Relaxed point defects in Sb3AsS6 (Pmc21)

Each is one defect in a periodic cell, named by the atoms that it adds and removes. Nearby atoms may have rearranged, and its site needn't be the most stable one. Unless it was free, the lattice is the bulk crystal's, which may come from another functional.

One interstitial Sb atom (As6S36Sb19, charge -3), relaxed in r2SCAN+rVV10:
61
Lattice="0 -11.0605 0 -11.2973 0 0 0 0 -11.5285" pbc="T T T"
S -11.218 -3.898 -11.399
S -7.574 -4.119 -11.331
S -3.819 -4.113 -11.222
Sb -10.31 -6.313 -11.095
S -9.507 -8.883 -10.603
S -1.839 -8.862 -10.352
S -5.622 -8.842 -10.413
Sb -5.573 -2.376 -10.209
Sb -9.363 -2.297 -10.18
Sb -1.924 -2.405 -10.001
S -3.738 -0.593 -9.516
S -0.042 -0.634 -9.416
S -7.525 -0.465 -9.446
S -1.831 -6.01 -8.687
S -5.753 -6.168 -8.466
S -9.308 -6.122 -8.197
Sb -7.516 -8.025 -7.795
Sb -3.775 -7.864 -7.783
Sb -0.049 -7.794 -7.749
S -4.251 -3.405 -7.669
S -10.768 -3.374 -7.599
S -7.511 -3.47 -7.515
As -1.887 -4.089 -7.396
S -1.908 -9.688 -6.854
S -9.461 -9.769 -6.812
S -5.568 -9.637 -6.763
As -5.748 -4.725 -6.663
As -9.249 -4.565 -6.468
Sb -0.02 -0.96 -5.959
Sb -7.485 -0.903 -5.777
Sb -3.812 -0.95 -5.77
S -3.758 -6.808 -5.587
S -7.554 -7.062 -5.524
S -0.031 -6.908 -5.481
S -1.902 -2.293 -4.86
S -9.402 -2.095 -4.72
Sb -9.47 -8.769 -4.551
S -5.668 -2.246 -4.64
Sb -1.929 -8.712 -4.512
Sb -5.611 -8.598 -4.444
S -0.079 -10.527 -3.906
S -3.782 -10.499 -3.776
S -7.487 -10.434 -3.798
S -9.328 -4.734 -2.985
S -5.645 -4.94 -2.691
S -1.807 -4.917 -2.546
Sb -0.186 -3.033 -2.21
As -9.557 -6.752 -2.102
Sb -3.653 -3.239 -2.001
Sb -7.462 -3.09 -1.994
S -0.877 -8.389 -1.907
S -7.461 -7.617 -1.9
S -4.144 -7.748 -1.824
S -1.884 -1.36 -1.096
As -5.697 -6.441 -0.915
S -9.365 -1.19 -0.911
S -5.608 -1.247 -0.925
As -1.595 -6.973 -0.365
Sb -0.058 -10.37 -0.09
Sb -3.817 -10.016 -0.112
Sb -7.493 -10.243 -0.025

One interstitial Sb atom (As6S36Sb19, charge +2, atomic moments summing to 0.6 μB), loosely relaxed in r2SCAN+rVV10:
61
Lattice="0 -11.0605 0 -11.2973 0 0 0 0 -11.5285" pbc="T T T"
S -0.038 -4.16 -11.467
S -3.842 -4.151 -11.419
Sb -10.752 -6.913 -10.912
S -5.648 -8.9 -10.498
S -9.5 -9.079 -10.421
S -1.911 -9.086 -10.408
Sb -1.959 -2.603 -10.239
Sb -9.461 -2.478 -10.229
Sb -5.644 -2.378 -10.189
S -0.004 -0.811 -9.552
S -3.831 -0.741 -9.559
S -7.578 -0.635 -9.567
S -5.646 -6.117 -8.574
S -1.864 -6.104 -8.569
S -9.324 -6.107 -8.493
Sb -7.467 -7.937 -7.851
Sb -3.751 -7.898 -7.874
Sb -11.29 -7.961 -7.723
S -11.24 -3.501 -7.575
S -7.496 -3.463 -7.557
S -3.782 -3.502 -7.56
S -5.605 -9.623 -6.778
S -9.42 -9.624 -6.687
S -1.873 -9.619 -6.736
As -5.626 -4.765 -6.734
As -1.862 -4.788 -6.736
As -9.378 -4.681 -6.699
Sb -7.524 -0.909 -5.828
Sb -3.768 -0.939 -5.768
Sb -0.031 -0.89 -5.795
S -7.517 -6.887 -5.617
S -3.741 -6.832 -5.65
S -0.006 -6.808 -5.569
S -9.416 -2.154 -4.741
S -5.674 -2.191 -4.695
S -1.891 -2.214 -4.7
Sb -5.628 -8.603 -4.519
Sb -1.893 -8.644 -4.452
Sb -9.387 -8.618 -4.428
S -7.516 -10.376 -3.826
S -3.756 -10.407 -3.805
S -0.009 -10.397 -3.796
S -9.41 -4.791 -3.084
S -5.607 -4.923 -2.876
S -1.968 -4.933 -2.862
Sb -7.524 -3.053 -2.259
Sb -3.802 -3.15 -2.168
Sb -0.029 -3.099 -2.196
S -7.318 -7.589 -1.86
S -3.84 -7.647 -1.912
S -0.301 -7.622 -1.714
As -8.857 -5.996 -1.193
As -2.101 -6.347 -1.08
As -5.538 -6.316 -1.033
S -9.42 -1.482 -1.002
S -5.752 -1.431 -0.957
S -1.907 -1.436 -0.925
Sb -0.122 -10.453 -0.071
Sb -7.459 -10.24 -0.072
Sb -3.803 -10.198 -0.051
S -7.611 -4.412 -0.07

One interstitial As atom (As7S36Sb18, charge +1), loosely relaxed in r2SCAN+rVV10:
61
Lattice="0 -11.0605 0 -11.2973 0 0 0 0 -11.5285" pbc="T T T"
S -7.553 -4.192 -11.474
S -3.802 -4.25 -11.488
S -0.015 -4.215 -11.469
S -9.402 -8.857 -10.451
S -1.873 -8.822 -10.451
S -5.634 -8.829 -10.449
Sb -9.43 -2.374 -10.382
Sb -1.92 -2.398 -10.392
Sb -5.658 -2.445 -10.324
S -0.036 -0.659 -9.667
S -7.541 -0.691 -9.611
S -3.785 -0.668 -9.595
S -9.308 -6.151 -8.514
S -1.85 -6.122 -8.451
S -5.537 -6.234 -8.441
Sb -7.44 -8.062 -7.808
Sb -3.679 -7.955 -7.828
Sb -11.223 -7.912 -7.765
S -0.786 -3.04 -7.663
S -7.194 -3.657 -7.546
S -3.795 -3.56 -7.487
As -9.905 -2.766 -7.308
S -5.59 -9.751 -6.661
As -8.939 -4.916 -6.662
S -9.401 -9.663 -6.643
S -1.81 -9.634 -6.614
As -5.481 -4.861 -6.589
As -1.985 -4.738 -6.624
Sb -7.434 -0.772 -5.831
Sb -3.753 -0.936 -5.728
Sb -0.198 -0.573 -5.662
S -7.411 -7.034 -5.563
S -3.723 -6.988 -5.543
S -11.232 -6.869 -5.533
S -9.504 -2.241 -5.005
S -5.656 -2.178 -4.706
S -1.887 -2.135 -4.577
Sb -5.586 -8.724 -4.372
Sb -9.346 -8.569 -4.382
Sb -1.844 -8.54 -4.362
S -7.55 -10.487 -3.762
S -3.71 -10.424 -3.749
S -11.241 -10.341 -3.618
S -9.423 -4.978 -2.876
S -5.702 -4.962 -2.885
S -1.9 -4.95 -2.861
Sb -7.536 -3.16 -2.18
Sb -0.042 -3.168 -2.174
Sb -3.795 -3.111 -2.158
S -7.565 -7.585 -1.807
S -3.795 -7.54 -1.819
S -0.026 -7.539 -1.789
S -9.432 -1.363 -1.082
S -1.92 -1.411 -1.131
As -9.433 -6.275 -1.011
As -5.665 -6.262 -1.022
As -1.925 -6.247 -0.989
S -5.663 -1.432 -1.049
Sb -11.29 -10.055 -0.065
Sb -7.513 -10.074 -0.036
Sb -3.752 -10.088 -0.005

One interstitial As atom (As7S36Sb18, charge +3), loosely relaxed in r2SCAN+rVV10:
61
Lattice="0 -11.0605 0 -11.2973 0 0 0 0 -11.5285" pbc="T T T"
S -0.015 -4.152 -11.4
S -3.823 -4.109 -11.413
As -10.623 -7.015 -11.247
S -9.49 -8.91 -10.589
S -5.616 -8.88 -10.553
S -1.852 -9.047 -10.408
Sb -1.904 -2.584 -10.223
Sb -9.442 -2.398 -10.183
Sb -5.605 -2.284 -10.158
S -11.26 -0.73 -9.552
S -3.797 -0.67 -9.579
S -7.572 -0.534 -9.574
S -9.338 -6.114 -8.594
S -5.615 -6.12 -8.615
S -1.851 -6.1 -8.635
Sb -7.466 -7.922 -7.888
Sb -3.73 -7.902 -7.893
Sb -11.262 -7.923 -7.811
S -11.223 -3.474 -7.613
S -7.477 -3.454 -7.616
S -3.768 -3.473 -7.604
S -5.602 -9.616 -6.778
As -1.837 -4.776 -6.81
As -9.357 -4.709 -6.794
As -5.611 -4.746 -6.794
S -9.404 -9.603 -6.732
S -1.844 -9.637 -6.746
Sb -7.533 -0.922 -5.783
Sb -3.751 -0.901 -5.754
S -7.502 -6.855 -5.666
S -3.718 -6.832 -5.671
Sb -11.294 -0.9 -5.73
S -11.288 -6.787 -5.644
S -9.387 -2.213 -4.679
S -5.67 -2.187 -4.682
S -1.884 -2.205 -4.691
Sb -9.379 -8.581 -4.485
Sb -5.622 -8.569 -4.547
Sb -1.869 -8.614 -4.503
S -11.271 -10.37 -3.782
S -3.748 -10.357 -3.808
S -7.515 -10.34 -3.828
S -9.405 -4.924 -2.898
S -5.574 -4.898 -2.853
S -1.934 -4.897 -2.833
Sb -3.764 -3.136 -2.183
Sb -7.485 -3.018 -2.227
Sb -0.029 -3.047 -2.096
S -3.781 -7.582 -1.877
S -7.343 -7.51 -1.812
S -0.278 -7.576 -1.715
As -8.772 -5.967 -1.085
As -5.475 -6.258 -0.991
As -2.081 -6.253 -1.015
S -9.385 -1.449 -0.98
S -5.737 -1.382 -0.967
S -1.859 -1.422 -0.924
Sb -7.39 -10.261 -0.15
Sb -0.105 -10.426 -0.109
Sb -3.742 -10.122 -0.075
S -7.584 -4.406 -0.009

One interstitial As atom (As7S36Sb18, charge +5), loosely relaxed in r2SCAN+rVV10:
61
Lattice="0 -11.0605 0 -11.2973 0 0 0 0 -11.5285" pbc="T T T"
Sb -3.69 -10.183 -11.505
S -7.552 -4.125 -11.251
S -3.7 -4.112 -11.275
S -9.359 -8.854 -10.693
S -1.816 -8.744 -10.537
S -5.54 -8.924 -10.429
Sb -9.258 -2.398 -10.285
Sb -2.006 -2.472 -10.21
Sb -5.631 -2.426 -10.181
S -7.509 -0.658 -9.497
S -3.673 -0.699 -9.482
S -11.294 -0.354 -9.431
S -9.408 -6.19 -8.937
S -5.843 -6.145 -8.576
S -1.712 -5.717 -8.571
Sb -0.088 -9.119 -8.47
Sb -4.066 -7.939 -8.018
Sb -7.622 -8.084 -7.883
As -10.994 -5.739 -7.648
S -4.031 -3.597 -7.47
S -7.441 -3.358 -7.512
S -10.825 -3.523 -7.252
S -1.962 -9.873 -6.817
S -5.621 -9.512 -6.842
S -9.446 -9.795 -6.728
As -5.818 -4.807 -6.684
As -2.438 -4.933 -6.479
As -9.02 -3.953 -5.952
S -3.72 -6.707 -5.801
Sb -7.376 -0.759 -5.818
Sb -0.209 -0.801 -5.801
S -7.674 -6.961 -5.654
S -11.274 -6.651 -5.716
Sb -3.873 -0.973 -5.748
S -1.978 -2.214 -4.753
S -9.285 -2.01 -4.696
Sb -9.519 -8.5 -4.592
Sb -1.955 -8.814 -4.512
S -5.711 -2.112 -4.524
Sb -5.869 -8.449 -4.288
S -0.059 -10.458 -3.776
S -3.792 -10.366 -3.812
S -7.587 -10.252 -3.834
S -9.342 -4.989 -2.838
S -1.947 -4.889 -2.84
S -5.594 -4.878 -2.692
Sb -0.044 -3.199 -2.197
Sb -3.773 -3.082 -2.057
S -7.102 -7.77 -1.97
Sb -7.491 -3.183 -2.03
S -3.668 -7.618 -1.912
S -0.136 -7.508 -1.853
As -5.537 -6.512 -1.012
As -1.952 -6.317 -1.024
S -9.418 -1.307 -0.955
As -9.767 -6.123 -0.928
S -1.713 -1.502 -0.908
S -5.619 -1.403 -0.902
Sb -11.225 -10.183 -0.195
Sb -7.47 -10.272 -0.07
S -11.144 -4.429 -0.032

One interstitial As atom (As7S36Sb18, charge -1), loosely relaxed in r2SCAN+rVV10:
61
Lattice="0 -11.0605 0 -11.2973 0 0 0 0 -11.5285" pbc="T T T"
Sb -11.294 -10.242 -11.502
S -11.133 -3.977 -11.402
As -10.636 -6.159 -11.313
S -7.555 -4.031 -11.278
S -3.714 -4.142 -11.225
S -9.401 -8.805 -10.623
S -5.635 -8.808 -10.397
S -1.89 -8.769 -10.378
Sb -5.493 -2.454 -10.155
Sb -9.226 -2.285 -10.101
Sb -1.906 -2.209 -10.067
S -3.729 -0.579 -9.552
S -7.412 -0.537 -9.511
S -0.011 -0.524 -9.392
S -5.625 -6.026 -8.571
S -1.754 -6.1 -8.538
S -9.325 -6.042 -8.409
Sb -3.683 -7.96 -7.911
Sb -11.234 -7.919 -7.849
Sb -7.461 -7.837 -7.84
S -11.249 -3.457 -7.567
S -7.732 -3.302 -7.558
S -3.584 -3.553 -7.495
S -1.908 -9.591 -6.887
S -9.356 -9.668 -6.826
S -5.548 -9.609 -6.787
As -1.724 -4.772 -6.694
As -5.267 -4.968 -6.629
As -9.341 -4.581 -6.641
Sb -7.507 -1.011 -5.908
Sb -0.045 -0.968 -5.892
S -3.81 -6.621 -5.742
Sb -3.779 -0.942 -5.748
S -11.26 -6.915 -5.587
S -7.474 -6.881 -5.572
S -5.664 -2.226 -4.698
S -1.864 -2.225 -4.685
S -9.442 -2.03 -4.675
Sb -9.366 -8.657 -4.579
Sb -5.658 -8.701 -4.452
Sb -1.863 -8.658 -4.471
S -0.056 -10.377 -3.924
S -3.737 -10.476 -3.764
S -7.472 -10.398 -3.831
S -9.341 -4.737 -2.955
S -1.741 -4.995 -2.594
S -5.64 -4.853 -2.65
Sb -0.029 -3.132 -2.202
S -0.976 -8.33 -1.951
As -9.608 -6.715 -1.984
Sb -3.672 -3.215 -1.96
Sb -7.425 -2.929 -1.934
S -4.184 -7.666 -1.827
S -7.471 -7.513 -1.834
As -5.719 -6.351 -0.87
S -5.544 -1.383 -0.888
S -1.8 -1.408 -0.893
S -9.371 -1.199 -0.859
As -1.669 -6.61 -0.718
Sb -3.761 -9.788 -0.17
Sb -7.493 -10.163 -0.038

One interstitial As atom (As7S36Sb18, charge -3), loosely relaxed in r2SCAN+rVV10:
61
Lattice="0 -11.0605 0 -11.2973 0 0 0 0 -11.5285" pbc="T T T"
S -11.109 -3.985 -11.404
S -7.518 -4.095 -11.322
As -10.461 -6.19 -11.246
S -3.729 -4.11 -11.212
S -9.453 -8.809 -10.651
S -5.575 -8.847 -10.378
S -1.823 -8.819 -10.356
Sb -5.504 -2.404 -10.215
Sb -9.279 -2.279 -10.158
Sb -1.871 -2.369 -9.957
S -3.665 -0.62 -9.529
S -7.463 -0.473 -9.454
S -11.269 -0.598 -9.403
S -1.836 -5.975 -8.69
S -5.739 -6.144 -8.464
S -9.3 -6.099 -8.313
Sb -7.517 -7.993 -7.812
Sb -3.747 -7.838 -7.793
Sb -0.037 -7.74 -7.806
S -10.77 -3.355 -7.607
S -4.235 -3.397 -7.64
S -7.492 -3.45 -7.522
As -1.903 -4.07 -7.349
S -1.893 -9.662 -6.864
S -9.453 -9.727 -6.788
S -5.56 -9.613 -6.749
As -5.75 -4.714 -6.654
As -9.249 -4.588 -6.546
Sb -0.003 -0.952 -5.93
Sb -3.793 -0.92 -5.758
Sb -7.489 -0.873 -5.749
S -3.752 -6.787 -5.588
S -7.55 -7.031 -5.543
S -0.019 -6.862 -5.533
S -1.89 -2.274 -4.826
S -9.393 -2.098 -4.703
S -5.66 -2.207 -4.625
Sb -9.472 -8.719 -4.541
Sb -1.901 -8.671 -4.542
Sb -5.602 -8.567 -4.452
S -0.059 -10.49 -3.901
S -7.499 -10.387 -3.779
S -3.761 -10.45 -3.779
S -9.303 -4.783 -2.96
S -5.595 -4.903 -2.667
S -1.729 -4.966 -2.526
Sb -0.059 -3.093 -2.213
As -9.548 -6.742 -1.968
Sb -3.565 -3.17 -1.968
Sb -7.382 -3.04 -1.98
S -0.868 -8.349 -1.923
S -4.094 -7.688 -1.796
S -7.42 -7.564 -1.799
S -1.782 -1.405 -1.063
S -5.552 -1.309 -0.957
As -5.651 -6.369 -0.881
S -9.337 -1.196 -0.893
As -1.541 -6.78 -0.528
Sb -3.729 -9.897 -0.126
Sb -0.004 -10.294 -0.038
Sb -7.472 -10.185 -0.005

One interstitial As atom (As7S36Sb18, charge +2, atomic moments summing to 0.6 μB), relaxed in r2SCAN+rVV10:
61
Lattice="0 -11.0605 0 -11.2973 0 0 0 0 -11.5285" pbc="T T T"
S -7.497 -4.267 -11.518
S -11.289 -4.169 -11.43
S -3.821 -4.114 -11.401
As -10.618 -7.06 -11.156
S -9.512 -8.975 -10.504
S -5.628 -8.881 -10.529
S -1.896 -9.05 -10.416
Sb -1.909 -2.579 -10.236
Sb -9.426 -2.437 -10.218
Sb -5.618 -2.327 -10.193
S -11.269 -0.754 -9.551
S -3.785 -0.698 -9.569
S -7.571 -0.563 -9.585
S -9.332 -6.101 -8.568
S -5.619 -6.107 -8.606
S -1.846 -6.087 -8.621
Sb -7.456 -7.916 -7.879
Sb -3.724 -7.897 -7.89
Sb -11.26 -7.897 -7.82
S -11.224 -3.479 -7.596
S -7.479 -3.453 -7.602
S -3.763 -3.476 -7.599
S -5.593 -9.604 -6.787
S -1.849 -9.604 -6.756
As -1.836 -4.774 -6.786
As -9.36 -4.705 -6.761
As -5.609 -4.739 -6.782
S -9.403 -9.599 -6.731
Sb -7.518 -0.9 -5.814
Sb -3.743 -0.911 -5.777
Sb -0.004 -0.887 -5.771
S -7.503 -6.854 -5.654
S -3.719 -6.818 -5.671
S -11.28 -6.778 -5.638
S -9.392 -2.163 -4.719
S -5.651 -2.17 -4.703
S -1.881 -2.198 -4.698
Sb -9.381 -8.582 -4.483
Sb -5.621 -8.573 -4.538
Sb -1.876 -8.606 -4.499
S -11.285 -10.364 -3.806
S -3.738 -10.361 -3.826
S -7.507 -10.34 -3.839
S -9.376 -4.844 -2.993
S -5.584 -4.896 -2.862
S -1.936 -4.93 -2.815
Sb -3.773 -3.144 -2.164
Sb -7.491 -3.01 -2.22
Sb -0.009 -3.093 -2.136
S -3.805 -7.602 -1.888
S -7.338 -7.532 -1.849
S -0.26 -7.596 -1.67
As -8.79 -5.923 -1.084
As -5.516 -6.283 -1.016
As -2.077 -6.311 -1.002
S -9.399 -1.447 -0.996
S -5.71 -1.365 -0.971
S -1.865 -1.421 -0.927
Sb -0.133 -10.436 -0.083
Sb -7.416 -10.236 -0.127
Sb -3.769 -10.162 -0.055

One interstitial As atom (As7S36Sb18, charge +4, atomic moments summing to 0.7 μB), relaxed in r2SCAN+rVV10:
61
Lattice="0 -11.0605 0 -11.2973 0 0 0 0 -11.5285" pbc="T T T"
Sb -3.653 -10.151 -11.506
S -7.553 -4.138 -11.261
S -3.664 -4.136 -11.275
S -9.277 -8.871 -10.728
S -1.808 -8.739 -10.504
S -5.522 -8.931 -10.432
Sb -9.25 -2.373 -10.306
Sb -1.977 -2.491 -10.198
Sb -5.635 -2.444 -10.188
S -7.482 -0.657 -9.553
S -3.669 -0.722 -9.513
S -11.258 -0.337 -9.397
S -9.504 -6.272 -9.103
S -5.869 -6.121 -8.566
S -1.641 -5.735 -8.525
Sb -0.122 -9.111 -8.337
Sb -4.086 -7.896 -8.004
Sb -7.698 -7.991 -7.914
As -10.879 -5.655 -7.596
S -4.02 -3.605 -7.483
S -7.46 -3.377 -7.524
S -10.797 -3.238 -7.383
S -5.65 -9.479 -6.863
S -2.002 -9.914 -6.789
S -9.454 -9.792 -6.665
As -5.833 -4.78 -6.658
As -2.415 -4.932 -6.498
As -9.13 -3.855 -6.021
S -3.723 -6.68 -5.798
Sb -0.165 -0.817 -5.768
Sb -7.373 -0.737 -5.778
S -0.163 -7.004 -5.664
S -7.756 -6.898 -5.686
Sb -3.892 -1.009 -5.724
S -1.973 -2.201 -4.71
Sb -9.622 -8.384 -4.561
S -5.728 -2.232 -4.551
S -9.276 -1.961 -4.635
Sb -1.954 -8.805 -4.488
Sb -5.87 -8.493 -4.335
S -3.88 -10.391 -3.821
S -7.525 -10.28 -3.815
S -0.108 -10.416 -3.735
S -9.34 -4.995 -2.864
S -1.927 -4.926 -2.846
S -5.574 -4.909 -2.686
Sb -0.032 -3.216 -2.207
Sb -3.747 -3.106 -2.057
S -7.091 -7.777 -1.964
Sb -7.449 -3.176 -2.031
S -3.655 -7.629 -1.902
S -0.121 -7.544 -1.824
As -5.53 -6.528 -1
As -1.934 -6.325 -1.016
S -9.401 -1.307 -0.996
As -9.746 -6.129 -0.945
S -1.699 -1.517 -0.898
S -5.585 -1.446 -0.923
Sb -11.202 -10.17 -0.144
Sb -7.416 -10.234 -0.145
S -11.127 -4.443 -0.049

One interstitial S atom (As6S37Sb18, charge +2), relaxed in r2SCAN+rVV10:
61
Lattice="0 -11.0605 0 -11.2973 0 0 0 0 -11.5285" pbc="T T T"
S -0.018 -4.217 -11.462
S -3.822 -4.104 -11.384
S -5.65 -8.873 -10.478
S -1.941 -9.003 -10.416
S -9.883 -7.013 -10.332
Sb -1.861 -2.541 -10.292
Sb -9.441 -2.393 -10.29
S -9.481 -9.043 -10.241
Sb -5.58 -2.393 -10.203
S -11.284 -0.702 -9.589
S -3.815 -0.736 -9.554
S -7.604 -0.583 -9.577
S -5.675 -6.121 -8.557
S -9.437 -6.315 -8.452
S -1.788 -6.143 -8.543
Sb -3.715 -7.863 -7.934
Sb -7.452 -8.021 -7.778
Sb -0.08 -8.045 -7.669
S -0.112 -3.375 -7.663
S -7.935 -3.261 -7.577
S -3.642 -3.582 -7.526
S -5.584 -9.672 -6.74
As -1.786 -4.722 -6.732
S -9.426 -9.669 -6.63
S -2.007 -9.575 -6.638
As -5.292 -5.006 -6.611
As -9.57 -3.945 -6.331
Sb -7.507 -0.872 -5.99
Sb -0.216 -0.714 -5.858
S -3.872 -6.646 -5.743
Sb -3.821 -0.937 -5.722
S -7.578 -6.911 -5.598
S -0.023 -6.95 -5.458
S -5.758 -2.245 -4.812
S -9.537 -2.013 -4.808
S -1.904 -2.197 -4.691
Sb -5.636 -8.819 -4.399
Sb -9.304 -8.516 -4.431
Sb -1.742 -8.582 -4.259
S -7.532 -10.449 -3.83
S -0.051 -10.39 -3.769
S -3.822 -10.518 -3.713
S -9.374 -4.78 -3.175
S -5.606 -4.914 -2.873
S -1.96 -4.969 -2.798
Sb -7.529 -3.019 -2.251
Sb -3.785 -3.214 -2.178
Sb -0.053 -3.121 -2.147
S -0.363 -7.742 -1.891
S -7.414 -7.5 -1.864
S -3.863 -7.643 -1.845
As -9.108 -5.961 -1.276
S -9.433 -1.403 -1.076
As -1.946 -6.457 -1.005
As -5.596 -6.32 -1.027
S -1.86 -1.363 -0.958
S -5.774 -1.433 -0.939
S -7.71 -4.415 -0.16
Sb -0.162 -10.292 -0.119
Sb -7.444 -10.203 -0.069
Sb -3.804 -10.142 -0.047

One interstitial S atom (As6S37Sb18, charge +4), loosely relaxed in r2SCAN+rVV10:
61
Lattice="0 -11.0605 0 -11.2973 0 0 0 0 -11.5285" pbc="T T T"
Sb -3.775 -10.196 -11.491
S -3.789 -4.253 -11.458
S -7.698 -4.153 -11.404
Sb -9.47 -2.325 -10.617
S -1.889 -8.923 -10.402
S -9.437 -8.82 -10.439
Sb -1.964 -2.495 -10.395
S -5.712 -8.96 -10.331
Sb -5.707 -2.512 -10.296
S -11.251 -0.774 -9.646
S -7.703 -0.829 -9.644
S -3.785 -0.772 -9.561
S -10.674 -4.246 -8.887
S -5.56 -6.087 -8.578
S -1.822 -6.122 -8.531
S -9.375 -5.818 -8.461
Sb -3.662 -7.859 -7.967
Sb -7.265 -7.947 -7.875
Sb -11.27 -8.089 -7.716
S -3.717 -3.54 -7.532
S -7.328 -3.504 -7.423
S -0.052 -3.467 -7.215
S -5.625 -9.488 -6.771
S -9.329 -9.628 -6.659
S -1.845 -9.574 -6.723
As -5.495 -4.762 -6.667
As -2.103 -4.996 -6.586
As -8.85 -4.884 -6.352
Sb -3.759 -1.069 -5.87
Sb -7.448 -0.968 -5.827
Sb -11.231 -0.702 -5.803
S -3.678 -6.748 -5.719
S -7.539 -6.639 -5.715
S -11.237 -6.885 -5.549
S -9.38 -2.088 -4.757
S -1.819 -2.102 -4.758
S -5.598 -2.244 -4.666
Sb -9.427 -8.604 -4.387
Sb -1.818 -8.488 -4.427
Sb -5.607 -8.819 -4.303
S -3.751 -10.401 -3.879
S -7.458 -10.447 -3.789
S -11.289 -10.306 -3.76
S -9.426 -4.992 -2.938
S -1.965 -4.986 -2.925
S -5.729 -4.972 -2.786
Sb -0.073 -3.161 -2.375
Sb -7.58 -3.151 -2.188
Sb -3.852 -3.104 -2.14
S -7.552 -7.616 -1.781
S -3.864 -7.583 -1.76
S -0.05 -7.589 -1.811
S -9.509 -1.33 -1.283
As -9.512 -6.283 -1.058
S -1.924 -1.433 -1.091
As -5.683 -6.334 -0.965
As -1.959 -6.226 -1.037
S -5.695 -1.485 -1.017
S -0.044 -4.2 -0.166
Sb 0.001 -10.069 -0.051
Sb -7.583 -9.999 -0.079

One interstitial S atom (As6S37Sb18, charge -2), loosely relaxed in r2SCAN+rVV10:
61
Lattice="0 -11.0605 0 -11.2973 0 0 0 0 -11.5285" pbc="T T T"
S -7.493 -4.238 -11.464
S -0.044 -4.227 -11.468
S -3.763 -4.27 -11.448
S -9.387 -8.896 -10.543
S -1.839 -8.854 -10.498
S -5.64 -8.845 -10.49
Sb -9.421 -2.308 -10.366
Sb -1.893 -2.451 -10.338
Sb -5.652 -2.445 -10.313
S -7.498 -0.633 -9.743
S -0.032 -0.635 -9.744
S -3.769 -0.661 -9.6
S -1.941 -6.212 -8.484
S -9.429 -5.86 -8.535
S -5.567 -6.149 -8.41
Sb -3.775 -8.082 -7.8
Sb -11.228 -7.787 -7.793
Sb -7.543 -7.742 -7.764
S -9.409 -2.024 -7.702
S -3.719 -3.538 -7.533
S -0.502 -3.447 -7.533
S -7.049 -3.451 -7.424
As -9.59 -4.152 -6.857
S -9.418 -9.692 -6.673
S -1.799 -9.656 -6.706
S -5.747 -9.599 -6.735
As -2.02 -4.826 -6.651
As -5.446 -4.739 -6.562
Sb -7.503 -1.141 -5.872
Sb -0.005 -0.869 -5.769
Sb -3.76 -0.946 -5.664
S -3.756 -7.053 -5.562
S -11.274 -6.869 -5.538
S -7.572 -6.856 -5.506
S -5.531 -2.276 -4.553
S -9.415 -2.154 -4.57
S -1.913 -2.182 -4.58
Sb -1.876 -8.584 -4.455
Sb -9.396 -8.737 -4.398
Sb -5.735 -8.649 -4.423
S -7.515 -10.444 -3.787
S -3.786 -10.383 -3.771
S -0.005 -10.424 -3.732
S -1.898 -4.986 -2.877
S -5.654 -4.989 -2.849
S -9.43 -4.945 -2.83
Sb -3.786 -3.167 -2.174
Sb -0.018 -3.127 -2.15
Sb -7.538 -3.134 -2.146
S -3.784 -7.56 -1.804
S -7.565 -7.525 -1.816
S -0.002 -7.535 -1.827
S -9.413 -1.351 -1.194
S -5.619 -1.452 -1.063
S -1.919 -1.437 -1.066
As -9.453 -6.276 -0.987
As -5.672 -6.257 -0.976
As -1.926 -6.257 -1.004
Sb -11.284 -10.071 -0.179
Sb -7.496 -10.06 -0.182
Sb -3.745 -10.09 -0.033

One interstitial S atom (As6S37Sb18, charge -4), loosely relaxed in r2SCAN+rVV10:
61
Lattice="0 -11.0605 0 -11.2973 0 0 0 0 -11.5285" pbc="T T T"
S -11.292 -3.723 -11.502
S -7.574 -4.164 -11.365
S -3.704 -4.052 -11.312
S -1.939 -8.96 -10.566
S -9.272 -8.85 -10.621
S -5.586 -8.732 -10.519
S -11.242 -6.491 -10.439
Sb -9.407 -2.305 -10.32
Sb -5.663 -2.339 -10.322
Sb -1.89 -2.372 -10.187
S -7.492 -0.456 -9.559
S -3.81 -0.54 -9.554
S -11.246 -0.506 -9.542
S -2.037 -6.047 -8.571
S -5.712 -6.195 -8.42
S -9.263 -6.13 -8.256
Sb -7.499 -8.041 -7.758
Sb -3.798 -7.928 -7.761
Sb -0.016 -7.691 -7.799
S -4.215 -3.4 -7.719
S -10.765 -3.34 -7.682
S -7.457 -3.471 -7.574
As -2.008 -4.065 -7.327
S -9.466 -9.66 -6.681
S -5.61 -9.695 -6.71
S -1.898 -9.69 -6.723
As -5.733 -4.682 -6.654
As -9.251 -4.489 -6.549
Sb -11.293 -0.903 -5.928
Sb -3.812 -0.865 -5.859
Sb -7.505 -0.84 -5.822
S -7.531 -7.052 -5.486
S -3.744 -6.921 -5.529
S -0.042 -6.872 -5.47
S -1.893 -2.228 -4.942
S -9.38 -2.126 -4.761
S -5.67 -2.188 -4.721
Sb -1.954 -8.66 -4.471
Sb -9.5 -8.618 -4.439
Sb -5.677 -8.647 -4.325
S -0.027 -10.492 -3.851
S -3.753 -10.524 -3.804
S -7.559 -10.436 -3.799
S -5.58 -4.98 -2.801
S -9.506 -4.926 -2.792
S -1.852 -4.926 -2.686
Sb -0.04 -3.222 -2.398
Sb -7.612 -3.373 -2.152
Sb -3.73 -3.312 -2.156
S -3.81 -7.769 -2.004
S -7.227 -7.725 -2.024
S -0.173 -7.692 -1.825
As -5.534 -6.703 -1.018
S -5.649 -1.349 -1.029
S -9.331 -1.17 -1.039
S -1.906 -1.091 -1.015
As -9.7 -7.007 -0.464
Sb -0.033 -10.583 -0.297
As -1.757 -6.983 -0.287
Sb -3.852 -10.238 -0.167
Sb -7.378 -10.135 -0.15
